Relaxed structures from a DFT study of HfCp(NMe2)3 adsorbed on bare Ge(100), with buckled dimers (p(2×2))

They can include metastable forms and reference structures, such as a clean host or a free molecule. Learned potentials proposed many of the starting structures, and made any amorphous part.

A slab (C11Ge56H39HfN3), relaxed in r2SCAN+rVV10 with the first 32 atoms held:
110
Lattice="11.3135 0 0 0 11.3135 0 0 0 34" pbc="T T F"
H 3.683 0.842 5.007
H 9.322 0.855 5
H 4.815 1.974 5.007
H 10.459 1.992 5
H 0.855 3.665 5
H 6.498 3.683 5.007
H 1.992 4.802 5
H 7.63 4.815 5.007
H 3.665 6.511 5
H 9.34 6.498 5.007
H 4.802 7.649 5
H 10.472 7.63 5.007
H 0.842 9.34 5.007
H 6.511 9.322 5
H 1.974 10.472 5.007
H 7.649 10.459 5
Ge 2.828 0 5.938
Ge 8.485 0 5.938
Ge 0 2.828 5.938
Ge 5.657 2.828 5.938
Ge 2.828 5.657 5.938
Ge 8.485 5.657 5.938
Ge 0 8.485 5.938
Ge 5.657 8.485 5.938
Ge 1.414 1.414 7.353
Ge 7.071 1.414 7.353
Ge 4.243 4.243 7.353
Ge 9.899 4.243 7.353
Ge 1.414 7.071 7.353
Ge 7.071 7.071 7.353
Ge 4.243 9.899 7.353
Ge 9.899 9.899 7.353
Ge 2.793 2.858 8.749
Ge 11.307 0.008 8.764
Ge 8.536 2.793 8.75
Ge 5.64 5.686 8.76
Ge 11.307 5.65 8.761
Ge 2.86 8.47 8.771
Ge 8.448 8.513 8.768
Ge 5.678 11.27 8.756
Ge 4.213 1.391 10.046
Ge 7.109 4.244 10.049
Ge 9.866 7.072 10.118
Ge 1.435 9.911 10.127
Ge 1.386 4.254 10.23
Ge 9.916 1.389 10.258
Ge 4.266 7.096 10.266
Ge 7.054 9.881 10.283
Ge 5.708 2.769 11.321
Ge 2.852 0.017 11.524
Ge 8.429 5.671 11.509
Ge 11.311 8.481 11.484
Ge 0.012 2.82 11.714
Ge 2.805 5.665 11.65
Ge 8.496 11.304 11.711
Ge 5.641 8.499 11.8
Ge 4.388 4.17 12.759
Ge 6.899 1.389 12.951
Ge 1.53 1.438 13.143
Ge 9.814 4.268 13.057
Ge 7.143 7.007 13.131
Ge 1.474 7.226 13.068
Ge 9.871 9.746 13.081
Ge 4.167 10.026 13.109
Ge 10.621 6.423 13.861
Ge 0.724 10.562 13.892
Ge 7.724 3.408 14.1
Ge 3.667 2.297 14.17
Ge 5.979 5.135 14.312
Ge 5.324 0.397 14.569
Ge 2.467 8.936 14.628
Ge 8.886 8.038 14.655
H 1.76 4.271 15.014
H 3.246 5.24 15.042
C 2.642 4.537 15.612
H 9.268 1.619 15.875
N 3.417 3.315 15.951
H 7.592 1.075 16.14
N 7.851 3.18 16.121
H 9.857 3.882 16.148
H 8.633 5.149 16.31
C 8.338 1.817 16.425
H 1.524 2.471 16.397
H 2.291 5.035 16.519
C 8.883 4.124 16.591
H 4.393 6.748 16.562
C 2.531 2.517 16.83
Hf 5.603 3.714 16.834
H 2.893 1.501 16.94
H 7.029 6.636 16.936
H 4.418 0.493 17.017
C 4.896 6.163 17.317
H 8.549 1.717 17.493
C 6.291 6.096 17.511
H 8.986 4.064 17.679
H 2.458 2.973 17.823
C 5.011 0.646 17.91
N 5.636 1.959 17.943
H 5.773 11.167 17.906
C 4.284 5.312 18.261
H 3.225 5.145 18.381
C 6.541 5.213 18.587
H 4.381 0.494 18.801
H 7.51 4.981 18.999
H 7.153 1.075 19.109
C 6.493 1.951 19.128
C 5.297 4.726 19.056
H 7.133 2.829 19.198
H 5.14 4.048 19.878
H 5.902 1.883 20.054

A slab (C11Ge56H39HfN3), relaxed in r2SCAN+rVV10 with the first 32 atoms held:
110
Lattice="11.3135 0 0 0 11.3135 0 0 0 34" pbc="T T F"
H 3.683 0.842 5.007
H 9.322 0.855 5
H 4.815 1.974 5.007
H 10.459 1.992 5
H 0.855 3.665 5
H 6.498 3.683 5.007
H 1.992 4.802 5
H 7.63 4.815 5.007
H 3.665 6.511 5
H 9.34 6.498 5.007
H 4.802 7.649 5
H 10.472 7.63 5.007
H 0.842 9.34 5.007
H 6.511 9.322 5
H 1.974 10.472 5.007
H 7.649 10.459 5
Ge 2.828 0 5.938
Ge 8.485 0 5.938
Ge 0 2.828 5.938
Ge 5.657 2.828 5.938
Ge 2.828 5.657 5.938
Ge 8.485 5.657 5.938
Ge 0 8.485 5.938
Ge 5.657 8.485 5.938
Ge 1.414 1.414 7.353
Ge 7.071 1.414 7.353
Ge 4.243 4.243 7.353
Ge 9.899 4.243 7.353
Ge 1.414 7.071 7.353
Ge 7.071 7.071 7.353
Ge 4.243 9.899 7.353
Ge 9.899 9.899 7.353
Ge 11.301 0.011 8.755
Ge 8.52 2.793 8.753
Ge 2.786 2.871 8.765
Ge 0.01 5.651 8.763
Ge 5.65 5.662 8.761
Ge 2.885 8.429 8.752
Ge 8.442 8.53 8.765
Ge 5.663 11.304 8.764
Ge 1.441 9.867 10.049
Ge 4.231 1.443 10.092
Ge 7.088 4.218 10.087
Ge 9.868 7.08 10.088
Ge 9.91 1.405 10.245
Ge 1.4 4.273 10.268
Ge 4.272 7.044 10.269
Ge 7.044 9.918 10.27
Ge 0.013 8.485 11.442
Ge 2.822 11.297 11.44
Ge 5.639 2.853 11.485
Ge 8.455 5.67 11.473
Ge 8.468 0.033 11.708
Ge 11.284 2.849 11.702
Ge 2.851 5.648 11.739
Ge 5.67 8.466 11.739
Ge 1.534 1.438 12.997
Ge 1.468 7.238 13.049
Ge 9.881 9.783 12.998
Ge 4.083 9.858 13.043
Ge 7.09 1.59 13.074
Ge 4.268 4.105 13.079
Ge 9.727 4.236 13.052
Ge 7.217 7.049 13.073
Ge 4.941 0.691 13.793
Ge 10.63 6.384 13.786
Ge 0.684 10.635 13.83
Ge 6.253 5.072 14.246
Ge 3.226 2.355 14.57
Ge 8.966 8.086 14.566
Ge 8.047 3.285 14.668
Ge 2.378 8.948 14.668
H 5.356 7.621 15.535
H 3.708 5.983 15.561
H 9.808 5.27 16.139
H 4.008 4.345 16.16
N 5.721 5.616 16.151
H 6.962 7.357 16.221
H 5.519 1.99 16.291
C 4.264 5.393 16.301
C 5.913 7.078 16.308
H 8.477 6.176 16.858
H 10.426 3.095 17.037
C 9.337 5.525 17.101
C 5.833 2.211 17.301
H 3.934 5.719 17.292
H 5.548 7.395 17.287
H 7.904 1.419 17.369
H 10.03 6.158 17.672
N 8.928 4.339 17.821
Hf 6.925 4.411 17.77
C 7.079 1.891 17.88
C 10.031 3.432 18.008
H 4.033 3.213 18.15
C 5.047 2.868 18.283
H 10.855 3.919 18.548
H 9.724 2.555 18.575
C 7.073 2.361 19.213
N 6.624 5.879 19.156
H 4.548 5.537 19.327
H 8.638 6.419 19.443
C 5.816 2.959 19.465
H 5.04 7.213 19.595
H 7.482 7.75 19.637
C 5.335 6.164 19.75
C 7.646 6.676 19.808
H 7.89 2.303 19.916
H 5.51 3.418 20.392
H 5.347 5.993 20.838
H 7.637 6.517 20.897

A slab (C11Ge56H39HfN3), relaxed in r2SCAN+rVV10 with the first 32 atoms held:
110
Lattice="11.3135 0 0 0 11.3135 0 0 0 34" pbc="T T F"
H 3.683 0.842 5.007
H 9.322 0.855 5
H 4.815 1.974 5.007
H 10.459 1.992 5
H 0.855 3.665 5
H 6.498 3.683 5.007
H 1.992 4.802 5
H 7.63 4.815 5.007
H 3.665 6.511 5
H 9.34 6.498 5.007
H 4.802 7.649 5
H 10.472 7.63 5.007
H 0.842 9.34 5.007
H 6.511 9.322 5
H 1.974 10.472 5.007
H 7.649 10.459 5
Ge 2.828 0 5.938
Ge 8.485 0 5.938
Ge 0 2.828 5.938
Ge 5.657 2.828 5.938
Ge 2.828 5.657 5.938
Ge 8.485 5.657 5.938
Ge 0 8.485 5.938
Ge 5.657 8.485 5.938
Ge 1.414 1.414 7.353
Ge 7.071 1.414 7.353
Ge 4.243 4.243 7.353
Ge 9.899 4.243 7.353
Ge 1.414 7.071 7.353
Ge 7.071 7.071 7.353
Ge 4.243 9.899 7.353
Ge 9.899 9.899 7.353
Ge 11.305 0.005 8.763
Ge 8.529 2.78 8.761
Ge 2.784 2.872 8.76
Ge 0.004 5.65 8.759
Ge 5.645 5.666 8.759
Ge 2.868 8.44 8.759
Ge 8.445 8.531 8.763
Ge 5.676 11.305 8.755
Ge 4.229 1.431 10.068
Ge 7.088 4.217 10.075
Ge 9.884 7.098 10.087
Ge 1.429 9.867 10.085
Ge 9.919 1.39 10.267
Ge 1.383 4.263 10.259
Ge 4.262 7.051 10.259
Ge 7.061 9.932 10.265
Ge 2.836 0.003 11.435
Ge 5.644 2.834 11.466
Ge 8.475 5.658 11.451
Ge 11.288 8.501 11.489
Ge 8.496 0.003 11.747
Ge 11.31 2.825 11.723
Ge 2.802 5.672 11.711
Ge 5.651 8.506 11.702
Ge 1.573 1.395 12.992
Ge 4.171 4.097 13.045
Ge 9.741 4.237 13.046
Ge 7.216 7.123 13.028
Ge 4.084 9.874 13.044
Ge 7.098 1.585 13.063
Ge 1.453 7.248 13.071
Ge 9.892 9.753 13.089
Ge 4.957 0.7 13.819
Ge 6.293 5.012 13.798
Ge 10.624 6.372 13.833
Ge 0.66 10.669 14.045
Ge 3.244 2.365 14.614
Ge 7.973 3.359 14.627
Ge 8.913 8.03 14.658
Ge 2.431 8.917 14.696
H 10.438 1.901 15.065
C 10.427 1.042 15.72
H 0.743 4.051 15.925
C 0.278 0.29 16.13
H 1.29 0.691 16.131
H 8.273 0.714 16.084
C 9.297 0.418 16.257
H 10.335 3.864 16.338
C 0.009 4.103 16.747
C 9.728 10.627 17.046
C 11.121 10.558 16.995
H 11.283 5.15 17.086
H 0.434 9.831 17.489
H 9.082 9.936 17.565
H 2.436 3.596 17.723
N 0.358 3.217 17.842
Hf 10.596 1.542 18.192
H 7.505 3.724 18.205
C 1.613 3.615 18.452
H 6.94 1.32 18.586
H 9.134 4.285 18.63
H 1.962 0.297 18.698
H 1.547 4.638 18.847
N 8.833 2.227 18.889
C 8.341 3.59 18.907
H 8.186 0.258 19.27
C 7.801 1.283 19.27
H 1.863 2.949 19.279
C 1.534 0.141 19.694
N 0.224 0.749 19.806
H 7.981 3.865 19.909
H 1.507 10.37 19.882
H 7.429 1.488 20.283
H 2.237 0.58 20.417
C 10.994 0.589 21.139
H 10.014 1.061 21.212
H 10.89 10.841 21.412
H 0.335 1.052 21.891

A slab (Ge56H16), relaxed in r2SCAN+rVV10 with the first 32 atoms held:
72
Lattice="11.3135 0 0 0 11.3135 0 0 0 27" pbc="T T F"
H 3.683 0.842 5.007
H 9.322 0.855 5
H 4.815 1.974 5.007
H 10.459 1.992 5
H 0.855 3.665 5
H 6.498 3.683 5.007
H 1.992 4.802 5
H 7.63 4.815 5.007
H 3.665 6.511 5
H 9.34 6.498 5.007
H 4.802 7.649 5
H 10.472 7.63 5.007
H 0.842 9.34 5.007
H 6.511 9.322 5
H 1.974 10.472 5.007
H 7.649 10.459 5
Ge 2.828 0 5.938
Ge 8.485 0 5.938
Ge 0 2.828 5.938
Ge 5.657 2.828 5.938
Ge 2.828 5.657 5.938
Ge 8.485 5.657 5.938
Ge 0 8.485 5.938
Ge 5.657 8.485 5.938
Ge 1.414 1.414 7.353
Ge 7.071 1.414 7.353
Ge 4.243 4.243 7.353
Ge 9.899 4.243 7.353
Ge 1.414 7.071 7.353
Ge 7.071 7.071 7.353
Ge 4.243 9.899 7.353
Ge 9.899 9.899 7.353
Ge 11.294 0.012 8.76
Ge 8.5 2.806 8.76
Ge 2.812 2.852 8.759
Ge 0.02 5.645 8.759
Ge 5.628 5.689 8.763
Ge 2.863 8.453 8.762
Ge 8.449 8.518 8.762
Ge 5.686 11.282 8.762
Ge 4.246 1.406 10.084
Ge 7.067 4.251 10.088
Ge 9.889 7.078 10.084
Ge 1.425 9.892 10.086
Ge 9.883 1.396 10.243
Ge 1.43 4.261 10.244
Ge 4.263 7.089 10.281
Ge 7.051 9.883 10.282
Ge 5.654 2.826 11.48
Ge 8.438 5.708 11.467
Ge 11.311 8.486 11.479
Ge 2.879 11.265 11.466
Ge 11.312 2.83 11.651
Ge 2.831 5.662 11.722
Ge 8.481 11.311 11.722
Ge 5.656 8.487 11.794
Ge 1.459 1.375 13.022
Ge 9.854 4.285 13.026
Ge 6.908 1.36 13.075
Ge 4.402 4.298 13.075
Ge 7.154 6.994 13.104
Ge 1.464 7.232 13.072
Ge 9.847 9.741 13.074
Ge 4.162 9.982 13.105
Ge 7.685 3.542 13.847
Ge 0.715 10.522 13.849
Ge 3.623 2.118 13.854
Ge 10.598 6.451 13.852
Ge 6.095 5.295 14.647
Ge 2.463 8.922 14.647
Ge 5.22 0.364 14.655
Ge 8.849 8.052 14.652
